Relaxed surfaces of Ti4GeN2 (Cmcm)

Miller indices refer to the conventional cell with roughly a = 3.2 Å, b = 10.1 Å, c = 10.5 Å. A slab's termination, or an adsorbate's site, needn't be the most stable one. Unless it was free, the lattice is the bulk crystal's, which may come from another functional.

A (130) slab (10 Ge, 20 N and 40 Ti atoms), relaxed in PBEsol:
70
Lattice="6.9254 0 0 0 10.5735 0 0 0 25.4393" pbc="T T F"
Ge 6.537 7.93 7.115
Ti 2.077 7.93 7.646
Ti 4.521 6.397 7.746
Ti 4.521 9.464 7.746
N 2.501 5.953 7.914
N 2.501 9.907 7.914
N 5.245 0.671 8.272
N 5.245 4.616 8.272
Ti 0.371 5.371 8.267
Ti 0.371 10.49 8.267
Ge 1.234 2.643 8.443
Ti 3.271 1.097 8.649
Ti 3.271 4.19 8.649
Ti 5.659 2.643 8.684
Ge 4.405 7.93 9.708
Ti 6.919 7.93 9.792
Ti 2.368 6.382 9.968
Ti 2.368 9.479 9.968
N 0.34 5.922 10.209
N 0.34 9.939 10.209
Ti 5.202 0 10.448
Ti 5.202 5.287 10.448
N 3.14 0.67 10.65
N 3.14 4.617 10.65
Ti 1.143 1.138 10.896
Ti 1.143 4.149 10.896
Ti 3.558 2.643 10.986
Ge 6.047 2.643 11.157
Ge 2.25 7.93 11.987
Ti 0.212 6.381 12.204
Ti 4.764 7.93 12.162
Ti 0.212 9.48 12.204
N 5.126 5.937 12.517
N 5.126 9.923 12.517
Ti 3.062 0 12.72
Ti 3.062 5.287 12.72
N 0.998 0.65 12.922
N 0.998 4.636 12.922
Ti 5.911 1.094 13.236
Ti 5.911 4.193 13.236
Ti 1.36 2.643 13.278
Ge 3.874 2.643 13.452
Ge 0.076 7.93 14.282
Ti 4.981 6.425 14.544
Ti 2.566 7.93 14.453
Ti 4.981 9.436 14.544
N 2.984 5.957 14.79
N 2.984 9.904 14.79
Ti 0.922 0 14.991
Ti 0.922 5.287 14.991
N 5.784 0.635 15.231
N 5.784 4.652 15.231
Ti 3.756 1.095 15.471
Ti 3.756 4.192 15.471
Ti 6.13 2.643 15.648
Ge 1.718 2.643 15.732
Ti 2.853 6.384 16.791
Ti 0.465 7.93 16.755
Ti 2.853 9.477 16.791
Ge 4.89 7.93 16.996
Ti 5.753 0.084 17.172
Ti 5.753 5.203 17.172
N 0.879 5.957 17.167
N 0.879 9.903 17.167
N 3.622 0.667 17.525
N 3.622 4.62 17.525
Ti 1.602 1.11 17.694
Ti 1.602 4.177 17.694
Ti 4.047 2.643 17.793
Ge 6.512 2.643 18.325

A (131) slab (10 Ge, 20 N and 40 Ti atoms), relaxed in PBEsol with the first 27 atoms held:
70
Lattice="6.9254 0 0 2.1578 10.8215 0 0 0 25.8354" pbc="T T F"
Ti 2.61 9.35 10.996
N 7.471 9.934 11.358
Ti 5.468 10.311 11.733
Ti 4.519 4.874 11.851
Ge 6.563 6.44 11.939
N 2.516 4.376 12.036
Ti 5.684 0.989 12.122
Ti 7.377 3.695 12.122
Ti 2.146 6.4 12.122
N 5.313 3.013 12.208
Ge 1.266 0.949 12.304
Ti 3.311 2.515 12.392
Ti 4.519 7.9 12.511
N 2.516 8.276 12.886
Ti 7.377 8.86 13.247
N 5.313 9.444 13.609
Ti 3.311 9.82 13.984
Ti 2.361 4.384 14.102
Ge 4.406 5.949 14.19
N 7.284 3.885 14.287
Ti 3.526 0.499 14.372
Ti 5.22 3.204 14.373
Ti 6.914 5.91 14.373
N 3.155 2.523 14.458
Ge 6.034 0.459 14.555
Ti 1.153 2.024 14.643
Ti 2.361 7.409 14.761
Ge 3.958 7.534 7.193
Ti 1.947 5.928 7.462
Ge 5.752 2.054 7.563
N 2.728 4.118 7.619
N 6.87 5.417 7.573
Ti 3.287 2.28 7.696
Ti 6.396 7.385 7.713
Ti 4.781 4.799 7.803
Ti 0.75 3.598 7.954
Ti 1.901 8.848 8.103
N 6.806 9.231 8.395
Ti 4.7 9.725 8.88
N 2.651 10.375 9.078
Ti 7.589 10.815 9.425
Ti 0.883 1.428 9.749
Ti 6.713 5.367 9.681
Ge 1.826 6.952 9.731
N 4.695 4.876 9.819
Ti 4.338 6.905 9.82
Ti 2.626 4.205 9.906
Ge 3.388 1.407 10
N 7.468 3.493 9.976
Ti 5.448 2.978 10.094
Ti 6.7 8.377 10.314
N 4.669 8.766 10.652
N 7.316 7.799 15.12
Ti 5.242 8.33 15.448
N 3.18 8.988 15.863
Ti 7.191 3.911 16.33
Ti 8.044 9.375 16.285
Ti 3.165 2.714 16.471
Ti 1.445 0.067 16.582
N 5.216 3.418 16.601
Ti 4.808 5.409 16.605
N 1.055 2.054 16.727
Ti 5.975 1.607 16.776
Ge 2.325 5.334 16.825
Ti 7.193 6.812 16.904
Ge 3.885 0.199 17.1
N 5.232 7.252 17.428
Ti 3.132 7.824 17.472
N 7.972 8.283 17.975
Ti 6.127 8.806 18.243
